Relaxed point defects in Ho2ZnTe2S2O14 (P-1)

Each is one defect in a periodic cell, named by the atoms that it adds and removes. Nearby atoms may have rearranged, and its site needn't be the most stable one. Unless it was free, the lattice is the bulk crystal's, which may come from another functional.

O in place of one Ho atom (Ho7O57S8Te8Zn4, charge -2, atomic moments summing to 0.8 μB), loosely relaxed in r2SCAN:
84
Lattice="5.8618 7.7416 -0.0058 -6.9189 4.4245 -6.9795 -8.1479 3.351 6.9398" pbc="T T T"
Te -3.513 10.572 -5.798
O -3.567 7.506 -5.312
O -1.974 11.533 -5.296
O 0.812 10.138 -4.274
O -7.053 6.365 -4.241
O -1.65 6.4 -4.192
O -4.155 10.311 -4.104
Ho -6.384 4.227 -3.656
Ho -5.764 11.677 -3.572
Ho 0.021 8.117 -3.437
O -4.66 5.621 -3.027
O -9.979 5.757 -2.832
O -3.492 8.089 -2.807
O -6.576 9.865 -2.717
O -1.24 9.936 -2.689
O -7.928 4.725 -2.001
O -2.655 4.686 -2.024
O -7.256 12.542 -2.01
S -4.093 4.971 -1.837
S 1.124 5.003 -1.806
O -8.842 8.358 -1.826
O 1.582 8.386 -1.848
O -4.856 3.719 -1.661
S -3.483 12.751 -1.717
O -3.627 8.68 -1.624
O -4.252 11.514 -1.592
O -11.507 7.79 -1.184
O -1.034 7.863 -1.152
Te 3.079 9.314 -1.179
Te -7.341 9.306 -1.146
Te -1.854 9.548 -0.985
O -6.388 7.684 -0.858
O -4.202 5.808 -0.631
O -8.84 13.563 -0.561
O 0.979 5.687 -0.521
O -9.409 5.789 -0.469
Zn -0.056 0.095 -0.029
Zn -4.632 7.719 0.027
Zn 0.666 7.673 -0.037
Zn -9.823 7.798 -0.038
O -10.029 9.795 0.329
O -0.556 2.07 0.376
O 0.229 9.743 0.475
O -4.978 9.764 0.487
O 2.317 7.716 1.036
O -13.411 7.815 1.044
Te -6.517 13.97 1.039
Te -1.843 6.103 1.109
Te -7.11 6.238 1.068
O -8.238 7.746 1.228
O -2.955 7.685 1.15
O -0.207 4.102 1.635
S -10.317 10.545 1.572
O -9.464 11.768 1.622
S -0.748 2.756 1.688
O -4.998 3.99 1.726
O -10.867 7.116 1.705
O -0.35 7.05 1.733
S -5.108 10.514 1.732
O -4.322 11.755 1.689
O -5.606 7.083 1.817
S 0.096 10.485 1.752
O -2.22 2.851 1.916
O -1.333 10.76 1.948
O -6.523 10.814 1.983
O -2.666 5.622 2.726
O -7.928 5.663 2.693
O -4.52 9.741 2.864
O 0.665 9.681 2.858
Ho -9.331 7.424 3.283
Ho -4.032 7.405 3.326
Ho -3.459 3.652 3.611
Ho -2.832 11.484 3.571
O -7.655 9.165 4.048
O -2.323 9.169 4.021
O -10.134 5.454 4.136
O -4.816 5.447 4.224
O -5.6 8.118 4.871
O -7.146 4.053 5.15
O -7.769 7.09 5.123
O -2.554 7.158 5.174
S -1.759 8.397 5.169
O -3.946 11.138 5.664
Te -5.645 4.942 5.842

O in place of one Ho atom (Ho7O57S8Te8Zn4, charge -4, atomic moments summing to 0.9 μB), loosely relaxed in r2SCAN:
84
Lattice="5.8618 7.7416 -0.0058 -6.9189 4.4245 -6.9795 -8.1479 3.351 6.9398" pbc="T T T"
Te -3.5 10.595 -5.727
O -1.807 11.577 -5.417
O -3.52 7.588 -5.089
O -5.211 9.949 -4.911
O 0.78 10.202 -4.301
O -7.131 6.342 -4.187
O -1.612 6.395 -4.104
O -3.612 10.91 -3.868
Ho -6.56 4.132 -3.604
Ho -5.722 11.561 -3.529
Ho 0.085 8.101 -3.385
O -4.788 5.539 -2.975
O -9.896 5.826 -2.722
O -1.24 9.806 -2.741
O -6.542 9.814 -2.577
O -2.703 4.686 -2.049
O -7.247 12.491 -2.025
O -7.983 4.607 -1.855
O 1.659 8.343 -1.886
S -4.153 4.88 -1.823
O -9.451 11.521 -1.772
O -4.833 3.59 -1.653
O -8.839 8.386 -1.744
O -3.525 8.449 -1.722
S -3.514 12.769 -1.602
O -4.409 11.627 -1.45
O -11.458 7.774 -1.186
O -0.931 7.769 -1.158
Te 3.119 9.247 -1.145
Te -2.045 9.328 -1.097
Te -7.339 9.288 -1.024
O -6.417 7.643 -0.768
O -4.288 5.681 -0.59
O -8.801 13.518 -0.565
O 0.988 5.676 -0.528
O -9.364 5.819 -0.358
Zn -4.52 7.699 -0.212
Zn 0.678 7.674 0.033
Zn -9.815 7.796 0.026
O -0.556 2.057 0.409
O -10.148 9.762 0.43
O -5.014 9.713 0.505
O 0.335 9.722 0.533
O 2.494 7.799 0.789
O -13.274 7.88 0.903
Te -12.351 6.245 1.049
Te -1.836 6.092 1.118
Te -7.063 6.242 1.075
O -3.007 7.616 1.175
O -8.211 7.752 1.275
O -9.376 11.708 1.632
S -0.825 2.706 1.721
O -0.339 4.074 1.693
O -10.832 7.098 1.747
S -10.304 10.549 1.682
S -5.078 10.486 1.735
O -4.234 11.687 1.662
O -4.974 3.965 1.816
O -0.413 7.123 1.771
S 0.158 10.428 1.799
O -2.303 2.753 1.912
O -5.595 7.076 1.863
O -1.278 10.675 2.004
O -6.475 10.867 1.992
O -7.906 5.652 2.697
O -2.635 5.592 2.751
O 0.739 9.641 2.921
O -4.522 9.709 2.877
Ho -9.31 7.386 3.334
Ho -4.026 7.368 3.324
Ho -2.799 11.477 3.552
Ho -3.441 3.64 3.652
O -7.576 9.111 4.023
O -2.331 9.106 4.032
O -10.095 5.434 4.149
O -4.776 5.429 4.272
O -5.563 8.064 4.926
O -7.093 4.042 5.141
O -7.752 7.067 5.15
S -6.99 8.325 5.15
S -1.745 8.341 5.173
O -3.857 11.113 5.583
Te -5.609 4.918 5.894
Zn -8.151 3.422 6.858

O in place of one Zn atom (Ho8O57S8Te8Zn3, charge -2), loosely relaxed in r2SCAN:
84
Lattice="5.8618 7.7416 -0.0058 -6.9189 4.4245 -6.9795 -8.1479 3.351 6.9398" pbc="T T T"
Te -3.4 10.671 -5.904
O -5.204 4.428 -5.788
O -1.478 8.399 -5.209
O -3.664 7.395 -4.978
O -2.243 11.424 -4.695
O -6.789 6.438 -4.283
O -4.501 10.04 -4.337
O 0.845 10.032 -4.303
O -1.627 6.346 -4.127
Ho -6.326 4.13 -3.738
Ho -5.637 11.801 -3.687
Ho 0.057 8.121 -3.404
Ho -5.196 8.187 -3.437
O -4.663 5.838 -2.876
O -9.892 5.803 -2.843
O -6.536 9.904 -2.696
O -1.219 9.857 -2.687
O -7.178 12.592 -2.206
O -7.762 4.89 -2.019
O -2.58 4.859 -2.03
O -9.244 11.371 -1.872
O -4.693 3.738 -1.823
S -9.2 5.026 -1.772
S -4.019 5.049 -1.795
O -8.842 8.389 -1.77
O -3.603 8.419 -1.812
O 1.545 8.518 -1.81
O -4.01 11.458 -1.799
S -8.573 12.691 -1.755
O -11.51 7.741 -1.158
O -6.249 7.803 -1.162
Te -2.844 1.721 -1.148
O -1.036 7.758 -1.14
Te -7.362 9.346 -1.111
Te -2.106 9.336 -1.13
O -9.387 5.704 -0.481
O -4.206 5.714 -0.501
O 0.959 5.699 -0.529
O -8.613 13.196 -0.411
O 4.725 7.476 -0.127
Zn -9.847 7.734 -0.012
Zn -4.577 7.746 -0.022
Zn 0.633 7.721 -0.017
O -0.511 2.324 0.347
O -10.247 9.792 0.435
O -4.989 9.767 0.447
O 0.284 9.843 0.433
Te -6.495 13.958 1.019
Te -7.062 6.174 1.077
Te -1.84 6.153 1.13
O -8.153 7.739 1.132
O 2.279 7.729 1.084
O -2.964 7.691 1.184
S -0.621 2.838 1.686
O -10.789 7.061 1.727
S -10.393 10.495 1.711
S -5.11 10.478 1.724
S 0.098 10.497 1.732
O -4.335 11.724 1.712
O -5.132 4.085 1.783
O 0.027 4.168 1.833
O -5.583 7.085 1.794
O -0.373 7.129 1.774
O -1.342 10.599 2.001
O -6.529 10.748 1.98
O -2.045 2.947 2.065
O -7.935 5.628 2.652
O -2.686 5.613 2.724
O -4.506 9.677 2.828
O 0.805 9.729 2.794
Ho -9.276 7.416 3.277
Ho -4.015 7.368 3.412
Ho -2.816 11.397 3.578
Ho -3.5 3.695 3.651
O -7.573 9.171 4.021
O -10.119 5.496 4.184
O -2.457 9.1 4.255
O -4.789 5.463 4.361
O -7.069 3.959 4.897
O -5.549 8.15 4.931
O -7.711 7.091 5.079
S -6.984 8.368 5.136
O -4.132 11.128 5.573
Te -5.782 4.816 5.878

O in place of one Zn atom (Ho8O57S8Te8Zn3, charge -4), loosely relaxed in r2SCAN:
84
Lattice="5.8618 7.7416 -0.0058 -6.9189 4.4245 -6.9795 -8.1479 3.351 6.9398" pbc="T T T"
Te -3.381 10.862 -5.825
O -5.221 4.414 -5.683
O -1.378 8.406 -5.229
O -3.59 7.451 -4.943
O -2.26 11.47 -4.511
O -6.733 6.459 -4.246
O -4.485 10.027 -4.228
O 0.922 10.013 -4.215
O -1.58 6.38 -4.081
Ho -6.298 4.15 -3.661
Ho -5.689 11.743 -3.58
Ho -5.161 8.205 -3.407
Ho 0.167 8.07 -3.314
O -4.626 5.882 -2.867
O -9.921 5.801 -2.805
O -1.184 9.772 -2.62
O -6.529 9.872 -2.601
O -2.615 4.781 -2.048
O -7.765 4.935 -1.979
O -7.195 12.526 -2.024
O -4.821 3.813 -1.79
S -4.03 5.045 -1.788
O -8.867 8.388 -1.781
O -3.602 8.418 -1.767
O -9.36 11.47 -1.794
S -9.206 5.044 -1.739
O -3.991 11.469 -1.737
O 1.406 8.389 -1.622
O -11.532 7.753 -1.159
Te 3.269 9.016 -1.226
O -6.291 7.755 -1.124
Te -2.08 9.28 -1.066
O -1.109 7.654 -1.005
Te -7.396 9.314 -1.042
O 1.049 5.623 -0.484
O -9.396 5.735 -0.453
O -4.155 5.735 -0.496
O -8.797 13.484 -0.547
Zn -9.889 7.76 -0.005
Zn -4.558 7.76 -0.033
Zn 0.647 7.735 0.081
O 4.277 7.916 0.08
O -5.123 9.817 0.254
O -0.318 2.488 0.383
O -10.216 9.787 0.479
O 0.349 9.801 0.46
Te -7.034 6.228 0.958
O -8.127 7.792 1.031
Te -1.826 6.116 1.127
Te -6.5 13.963 1.081
O -2.95 7.654 1.17
O 2.106 7.701 1.395
S -5.124 10.426 1.6
O -4.373 11.686 1.594
S -5.728 2.764 1.723
S -0.565 2.875 1.735
O -5 4.046 1.748
O -10.77 7.048 1.736
O -5.558 7.1 1.715
S -10.323 10.529 1.742
O -0.421 7.097 1.85
O -1.309 10.721 1.851
O -0.015 4.233 2.008
O -6.52 10.669 1.986
O -2.006 2.884 2.063
O -7.861 5.691 2.534
O -4.421 9.509 2.502
O -2.692 5.586 2.723
O 0.695 9.75 2.872
Ho -9.199 7.378 3.32
Ho -3.974 7.38 3.358
Ho -2.805 11.457 3.431
Ho -3.501 3.673 3.631
O -2.317 9.054 4.019
O -7.546 9.132 4.075
O -9.759 5.56 4.221
O -4.792 5.46 4.314
O -4.463 10.938 4.605
O -7.077 3.95 4.861
O -5.447 8.188 4.907
O -7.542 7.034 5.066
S -6.88 8.343 5.161
S -1.712 8.344 5.196
Te -5.806 4.834 5.809

O in place of one Zn atom (Ho8O57S8Te8Zn3, charge -1, atomic moments summing to 0.8 μB), loosely relaxed in r2SCAN:
84
Lattice="5.8618 7.7416 -0.0058 -6.9189 4.4245 -6.9795 -8.1479 3.351 6.9398" pbc="T T T"
O -5.238 4.423 -5.76
Te -3.482 10.62 -5.777
S -2.259 7.161 -5.218
O -1.544 8.447 -5.189
O -3.682 7.354 -4.931
O -2.258 11.492 -4.747
O -4.506 10 -4.297
O 0.86 10.032 -4.275
O -6.826 6.4 -4.198
O -1.585 6.373 -4.137
Ho -6.349 4.095 -3.73
Ho -5.684 11.818 -3.632
Ho -5.237 8.1 -3.406
Ho 0.058 8.121 -3.408
O -9.889 5.807 -2.851
O -4.696 5.758 -2.844
O -6.555 9.858 -2.73
O -1.239 9.853 -2.696
O -7.179 12.551 -2.16
O -7.788 4.842 -2.001
O -2.53 4.938 -2.021
O -9.282 11.39 -1.859
O -4.549 3.67 -1.786
S -9.225 5.022 -1.767
S -3.967 5.048 -1.769
S 1.184 5.027 -1.776
O -8.845 8.395 -1.76
O -3.608 8.383 -1.815
O 1.565 8.534 -1.789
O -4.068 11.467 -1.798
S -8.587 12.697 -1.744
Te -2.958 1.927 -1.179
O -11.523 7.751 -1.162
O -6.254 7.798 -1.158
O -1.019 7.761 -1.155
Te -2.12 9.318 -1.135
Te -7.366 9.355 -1.111
O -9.401 5.712 -0.481
O -4.2 5.697 -0.483
O 1.021 5.728 -0.502
O 4.702 7.273 -0.468
O -8.626 13.208 -0.402
Zn 0.635 7.727 0.002
Zn -9.864 7.751 -0.012
Zn -4.583 7.772 -0.002
O -0.544 2.093 0.414
O -10.259 9.826 0.44
O -4.993 9.781 0.446
O 0.33 9.821 0.423
Te -6.496 13.973 1.043
Te -1.837 6.148 1.139
Te -7.066 6.205 1.052
O 2.282 7.711 1.129
O -8.149 7.771 1.109
O -2.949 7.693 1.172
S -5.73 2.754 1.718
S -0.611 2.752 1.695
O 0.116 4.046 1.729
O -10.797 7.106 1.74
S -5.12 10.492 1.723
O -4.364 11.751 1.704
O -5.051 4.057 1.755
O -5.579 7.099 1.775
O -0.358 7.108 1.78
O -1.315 10.653 1.927
O -6.54 10.742 1.986
O -2.024 2.977 2.059
O -7.933 5.665 2.634
O -2.672 5.622 2.736
O -4.491 9.701 2.823
O 0.767 9.712 2.806
Ho -9.243 7.456 3.264
Ho -4.01 7.375 3.408
Ho -2.779 11.429 3.482
Ho -3.49 3.696 3.651
O -7.556 9.182 4.052
O -10.15 5.574 4.196
O -2.419 9.116 4.236
O -4.793 5.464 4.336
O -7.087 3.978 4.875
O -5.533 8.142 4.943
O -7.719 7.117 5.136
O -4.045 11.283 5.503
Te -5.789 4.83 5.846

O in place of one Zn atom (Ho8O57S8Te8Zn3, charge -3, atomic moments summing to 0.9 μB), loosely relaxed in r2SCAN:
84
Lattice="5.8618 7.7416 -0.0058 -6.9189 4.4245 -6.9795 -8.1479 3.351 6.9398" pbc="T T T"
Te -3.39 10.765 -5.83
O -5.215 4.443 -5.706
O -1.412 8.398 -5.222
O -3.622 7.445 -4.97
O -2.265 11.545 -4.598
O -4.458 10.035 -4.284
O 0.879 10.027 -4.251
O -6.737 6.484 -4.202
O -1.617 6.36 -4.092
Ho -6.305 4.157 -3.677
Ho -5.672 11.772 -3.632
Ho -5.154 8.189 -3.404
Ho 0.113 8.103 -3.336
O -4.618 5.882 -2.868
O -9.918 5.803 -2.824
O -1.221 9.826 -2.667
O -6.518 9.882 -2.639
O -7.174 12.511 -2.063
O -2.62 4.762 -2.029
O -7.776 4.919 -1.99
O -4.832 3.817 -1.786
S -9.216 5.039 -1.751
S -4.037 5.047 -1.78
O -8.848 8.397 -1.775
O -3.599 8.431 -1.77
O -9.339 11.456 -1.798
O -4.01 11.466 -1.763
S -8.606 12.751 -1.792
O 1.497 8.463 -1.718
O -11.52 7.751 -1.157
Te 3.253 9.107 -1.153
O -1.061 7.719 -1.094
O -6.273 7.781 -1.135
Te -7.375 9.336 -1.065
Te -2.083 9.319 -1.094
O -9.41 5.724 -0.463
O -4.154 5.743 -0.492
O 1.039 5.663 -0.503
O -8.753 13.46 -0.549
Zn -9.871 7.75 0
Zn 0.662 7.737 0.001
Zn -4.566 7.758 -0.021
O 4.445 7.834 0.012
O -5.082 9.803 0.33
O -0.332 2.404 0.416
O 0.354 9.796 0.447
O -10.232 9.784 0.465
Te -7.054 6.207 1.014
Te -1.825 6.133 1.122
O -8.147 7.767 1.092
Te -6.515 13.974 1.059
O -2.948 7.674 1.171
O 2.179 7.698 1.269
S -5.715 2.753 1.717
S -0.554 2.877 1.747
O -10.788 7.046 1.737
O -5.571 7.095 1.749
S -5.132 10.446 1.653
S -10.354 10.512 1.731
O -4.381 11.707 1.657
O -4.993 4.037 1.751
O -0.39 7.111 1.803
O -1.296 10.706 1.878
O 0.026 4.232 1.951
O -6.536 10.691 2.002
O -1.995 2.924 2.068
O -7.896 5.665 2.593
O -4.45 9.577 2.634
O -2.666 5.608 2.728
O 0.727 9.724 2.849
Ho -9.264 7.368 3.326
Ho -3.986 7.374 3.379
Ho -2.797 11.392 3.478
Ho -3.485 3.678 3.635
O -2.311 9.047 4.025
O -7.578 9.145 4.06
O -9.916 5.472 4.213
O -4.777 5.449 4.325
O -7.075 3.955 4.868
O -5.512 8.135 4.895
O -4.322 10.826 4.969
O -7.652 7.06 5.096
S -6.938 8.345 5.15
Te -5.79 4.829 5.83

O in place of one Te atom (Ho8O57S8Te7Zn4, charge -4), loosely relaxed in r2SCAN:
84
Lattice="5.8618 7.7416 -0.0058 -6.9189 4.4245 -6.9795 -8.1479 3.351 6.9398" pbc="T T T"
Zn -1.612 11.924 -6.663
O -5.421 4.426 -5.921
O -1.441 8.352 -5.261
O -3.63 7.267 -5.085
O -4.763 9.789 -5.059
O -2.272 11.935 -4.864
Ho -4.401 11.873 -4.503
O 0.727 10.122 -4.346
O -6.753 6.594 -4.205
O -1.612 6.318 -4.14
O -3.742 9.852 -3.955
Ho -6.421 4.2 -3.663
Ho -5.045 8.239 -3.511
Ho 0.039 8.138 -3.418
O -4.675 5.874 -2.895
O -9.807 5.806 -2.777
O -6.537 9.651 -2.748
O -1.297 9.938 -2.713
O -2.661 4.797 -2.044
O 1.614 8.452 -2.001
O -7.682 5.01 -1.904
O -7.32 12.555 -1.867
O -4.852 3.802 -1.816
S -4.086 5.05 -1.798
O -8.856 8.342 -1.758
S -9.138 5.051 -1.68
O -3.624 8.396 -1.706
O -3.828 11.445 -1.718
O -9.499 11.511 -1.697
S -8.728 12.778 -1.69
O -1.02 7.821 -1.253
O -11.518 7.756 -1.155
Te -7.338 9.289 -1.139
Te 3.039 9.284 -1.098
Te -2.118 9.371 -1.128
O -6.33 7.692 -0.9
O 0.953 5.734 -0.595
O -4.227 5.732 -0.51
O -9.403 5.725 -0.405
O -8.968 13.509 -0.425
Zn 0.612 7.711 -0.09
Zn -9.849 7.74 0
Zn -4.547 7.744 0.036
O -0.477 2.018 0.448
O -10.137 9.742 0.394
O 0.196 9.908 0.402
O 2.383 8.174 0.494
O -5.006 9.768 0.452
Te -6.6 13.984 0.98
Te -7.045 6.213 1.086
Te -1.771 6.165 1.145
O -8.222 7.705 1.209
O -2.941 7.7 1.248
O -0.175 4.149 1.545
S -5.711 2.749 1.747
S -0.657 2.78 1.681
O -10.956 7.13 1.703
O -0.277 7.134 1.652
S -10.345 10.448 1.666
S -5.114 10.519 1.706
O -4.294 11.731 1.651
O -5.029 4.066 1.789
O -5.573 7.105 1.829
O -6.529 10.854 1.929
O -2.088 2.79 2.05
O -1.257 10.643 2.124
O -7.87 5.64 2.685
O 0.919 9.673 2.727
O -2.578 5.621 2.78
O -4.564 9.727 2.839
Ho -9.339 7.309 3.307
Ho -3.988 7.397 3.392
Ho -3.473 3.682 3.632
Ho -2.851 11.471 3.619
O -7.577 9.132 3.958
O -10.087 5.438 4.107
O -2.441 9.114 4.153
O -4.763 5.443 4.291
O -5.588 8.075 4.889
O -7.072 3.994 4.995
O -7.778 7.097 5.117
S -7.012 8.361 5.105
O -3.867 11.196 5.646
Te -5.717 4.884 5.838

O in place of one Te atom (Ho8O57S8Te7Zn4, charge -3, atomic moments summing to 0.8 μB), loosely relaxed in r2SCAN:
84
Lattice="5.8618 7.7416 -0.0058 -6.9189 4.4245 -6.9795 -8.1479 3.351 6.9398" pbc="T T T"
Zn -1.615 11.923 -6.668
O -5.441 4.416 -5.903
O -1.47 8.385 -5.239
O -3.672 7.396 -4.97
O -4.818 9.87 -4.991
O -2.318 11.89 -4.862
Ho -4.427 12.127 -4.514
O 0.745 10.099 -4.342
O -6.784 6.555 -4.167
O -1.655 6.34 -4.116
O -4.015 9.961 -3.907
Ho -6.432 4.15 -3.663
Ho 0.064 8.111 -3.438
Ho -5.144 8.063 -3.331
O -4.69 5.809 -2.887
O -6.546 9.679 -2.823
O -1.338 9.903 -2.753
O -9.757 5.846 -2.748
O -2.667 4.754 -2.041
O 1.631 8.438 -2.025
O -7.664 4.971 -1.877
O -7.31 12.562 -1.855
O -4.853 3.749 -1.794
S -4.089 4.995 -1.779
S -9.119 5.052 -1.651
O -8.847 8.391 -1.738
O -3.596 8.372 -1.723
O -9.482 11.502 -1.691
O -3.847 11.465 -1.704
S -8.721 12.776 -1.68
O -0.997 7.806 -1.267
O -11.501 7.786 -1.159
Te -7.309 9.336 -1.187
O -6.25 7.745 -1.075
Te -2.095 9.349 -1.126
Te 3.056 9.301 -1.148
O 0.972 5.697 -0.587
O -4.227 5.703 -0.507
O -9.373 5.741 -0.384
O -8.971 13.508 -0.417
Zn 0.644 7.677 -0.143
Zn -4.542 7.731 0.046
Zn -9.839 7.783 0.007
O -4.998 9.744 0.44
O -10.279 9.779 0.447
O 0.214 9.905 0.395
O -0.46 1.986 0.47
O 2.394 8.184 0.468
Te -6.596 13.993 0.984
Te -7.05 6.206 1.089
Te -1.738 6.167 1.141
O -8.189 7.732 1.179
O -2.907 7.703 1.227
O -0.169 4.113 1.58
O -0.224 7.124 1.636
O -4.282 11.715 1.627
S -5.688 2.746 1.735
S -0.661 2.749 1.695
O -10.95 7.15 1.701
S -10.4 10.497 1.719
S -5.101 10.505 1.691
O -5.024 4.069 1.787
O -5.562 7.11 1.795
O -6.518 10.833 1.911
O -2.1 2.747 2.044
O -1.225 10.606 2.14
O -7.871 5.637 2.672
O 0.979 9.667 2.701
O -2.555 5.632 2.775
O -4.546 9.714 2.823
Ho -9.341 7.321 3.293
Ho -3.975 7.409 3.388
Ho -3.462 3.723 3.645
Ho -2.834 11.44 3.607
O -7.6 9.122 3.965
O -10.079 5.426 4.062
O -2.437 9.104 4.159
O -4.757 5.463 4.285
O -5.589 8.073 4.864
O -7.056 3.988 4.976
O -7.774 7.079 5.107
S -7.011 8.343 5.095
O -3.855 11.208 5.63
Te -5.723 4.9 5.827

O in place of one Te atom (Ho8O57S8Te7Zn4, charge -5, atomic moments summing to 0.8 μB), loosely relaxed in r2SCAN:
84
Lattice="5.8618 7.7416 -0.0058 -6.9189 4.4245 -6.9795 -8.1479 3.351 6.9398" pbc="T T T"
Zn -1.535 11.914 -6.682
O -1.509 8.387 -5.201
O -4.644 9.669 -5.17
O -3.607 7.14 -5.016
O -2.235 11.808 -4.906
Ho -4.294 11.655 -4.466
O 0.851 10.09 -4.429
O -1.522 6.299 -4.161
O -6.844 6.573 -4.146
Ho -6.371 4.122 -3.677
Ho -5.001 8.194 -3.543
Ho 0.101 8.139 -3.417
O -3.499 9.8 -3.244
O -4.786 5.761 -2.856
O -9.582 6.052 -2.897
O -1.002 9.939 -2.821
O -6.502 9.565 -2.734
O -2.665 4.862 -2.04
O 1.641 8.423 -1.954
O -4.751 3.663 -1.851
O -7.874 4.684 -1.92
O -7.346 12.489 -1.903
S -4.106 4.974 -1.776
S 1.144 5.053 -1.792
S -9.266 5.155 -1.763
O -4.363 11.811 -1.849
O -3.738 7.951 -1.694
O -8.887 8.459 -1.735
O -9.555 11.526 -1.691
S -8.74 12.761 -1.696
Te -2.42 9.386 -1.644
O -1.119 7.888 -1.409
O -11.517 7.797 -1.146
Te -7.32 9.302 -1.117
Te 3.035 9.239 -1
O -6.443 7.646 -0.789
O 0.914 5.827 -0.593
O -4.318 5.574 -0.46
O -9.372 5.846 -0.472
O -8.923 13.49 -0.42
Zn 0.468 7.892 -0.122
Zn -4.559 7.658 0.047
Zn -9.824 7.81 0.01
O -10.102 9.8 0.391
O -4.94 9.752 0.417
O -0.43 1.999 0.474
O 0.163 9.947 0.464
O 2.311 8.154 0.583
Te -6.52 14.006 0.915
O -13.531 7.776 0.99
Te -7.082 6.226 1.104
Te -1.798 6.203 1.146
O -8.241 7.721 1.269
O -2.983 7.691 1.296
O -0.022 4.123 1.553
O -0.291 7.155 1.638
O -4.302 11.744 1.628
S -0.625 2.799 1.684
O -10.912 7.164 1.691
S -10.317 10.437 1.695
S -5.093 10.51 1.661
S -5.755 2.795 1.8
O -5.075 4.119 1.826
O -5.593 7.102 1.843
O -2.073 2.949 1.933
O -6.518 10.807 1.858
O -1.306 10.701 2.155
O -7.89 5.659 2.726
O -2.561 5.651 2.806
O -4.554 9.739 2.818
O 0.859 9.754 2.813
Ho -9.329 7.316 3.353
Ho -4.019 7.422 3.404
Ho -3.472 3.734 3.6
Ho -2.878 11.496 3.64
O -7.53 9.12 3.951
O -10.085 5.45 4.18
O -2.448 9.128 4.168
O -4.796 5.475 4.294
O -7.098 4.015 5.038
O -5.572 8.11 4.972
O -7.766 7.133 5.18
O -3.872 11.164 5.683
Te -5.726 4.913 5.852

O in place of one S atom (Ho8O57S7Te8Zn4, charge +2), loosely relaxed in r2SCAN:
84
Lattice="5.8618 7.7416 -0.0058 -6.9189 4.4245 -6.9795 -8.1479 3.351 6.9398" pbc="T T T"
Zn -1.048 12.152 -6.963
O -5.261 4.37 -5.773
Te -3.527 10.564 -5.786
S -2.207 7.21 -5.166
O -2.012 11.458 -5.163
S -7.5 7.107 -5.132
O -6.675 8.332 -5.141
O -1.436 8.465 -5.13
O -3.63 7.47 -4.926
O 0.944 10.038 -4.225
O -4.362 10.12 -4.153
O -1.603 6.377 -4.081
O -6.971 6.282 -4.003
Ho -5.818 11.857 -3.695
Ho -6.288 3.997 -3.643
Ho 0.174 8.035 -3.389
Ho -5.176 8.115 -3.365
O -4.683 5.822 -2.886
O -10.181 5.878 -2.744
O -6.512 9.936 -2.743
O -1.111 9.787 -2.574
O -2.774 11.649 -2.356
O -7.258 12.543 -2.056
O -2.687 4.717 -2.007
O -9.12 5.861 -1.851
O -8.893 8.518 -1.856
S -4.094 5.049 -1.751
O -3.572 8.411 -1.808
O 1.667 8.407 -1.771
O -9.439 11.52 -1.803
O -4.923 3.832 -1.684
S 1.144 4.974 -1.709
O -3.224 11.126 -1.305
O -0.928 7.591 -1.209
O -6.289 7.837 -1.229
O -11.465 7.877 -1.199
Te -7.389 9.4 -1.164
Te -2.697 1.615 -1.122
Te -2.024 9.105 -1.057
O -9.481 5.585 -0.633
O -4.173 5.815 -0.5
O -8.816 13.486 -0.516
O 0.982 5.682 -0.438
Zn 0.762 7.72 -0.047
Zn -4.675 7.817 -0.038
Zn -9.875 7.915 0.013
O 0.018 9.72 0.387
O -4.923 9.868 0.375
O -10.213 9.889 0.476
O -0.464 1.971 0.574
O -2.746 7.942 0.729
Te -1.824 6.205 0.957
Te -7.067 6.214 1.098
O -8.193 7.744 1.075
Te -6.44 13.92 1.073
O 2.318 7.719 1.198
O -5.05 3.978 1.576
O -10.791 7.104 1.698
O -0.355 7.089 1.698
O -5.556 7.181 1.711
S -5.092 10.549 1.668
S 0.007 10.496 1.661
O -4.377 11.832 1.694
O -6.528 10.738 1.917
O -1.393 10.793 1.957
O -1.991 3.042 2.064
O -2.804 5.865 2.519
O -7.86 5.718 2.722
O 0.655 9.701 2.744
O -4.471 9.746 2.767
Ho -9.292 7.434 3.339
Ho -4.11 7.5 3.42
Ho -3.539 3.787 3.539
Ho -2.828 11.474 3.597
O -7.578 9.105 4.091
O -2.385 9.155 4.078
O -10.066 5.473 4.185
O -4.899 5.497 4.167
O -5.565 8.1 5.013
O -7.148 4.018 5.186
O -7.749 7.06 5.222
S -1.763 8.361 5.185
Te -5.676 4.985 5.815
O -3.909 11.15 5.775
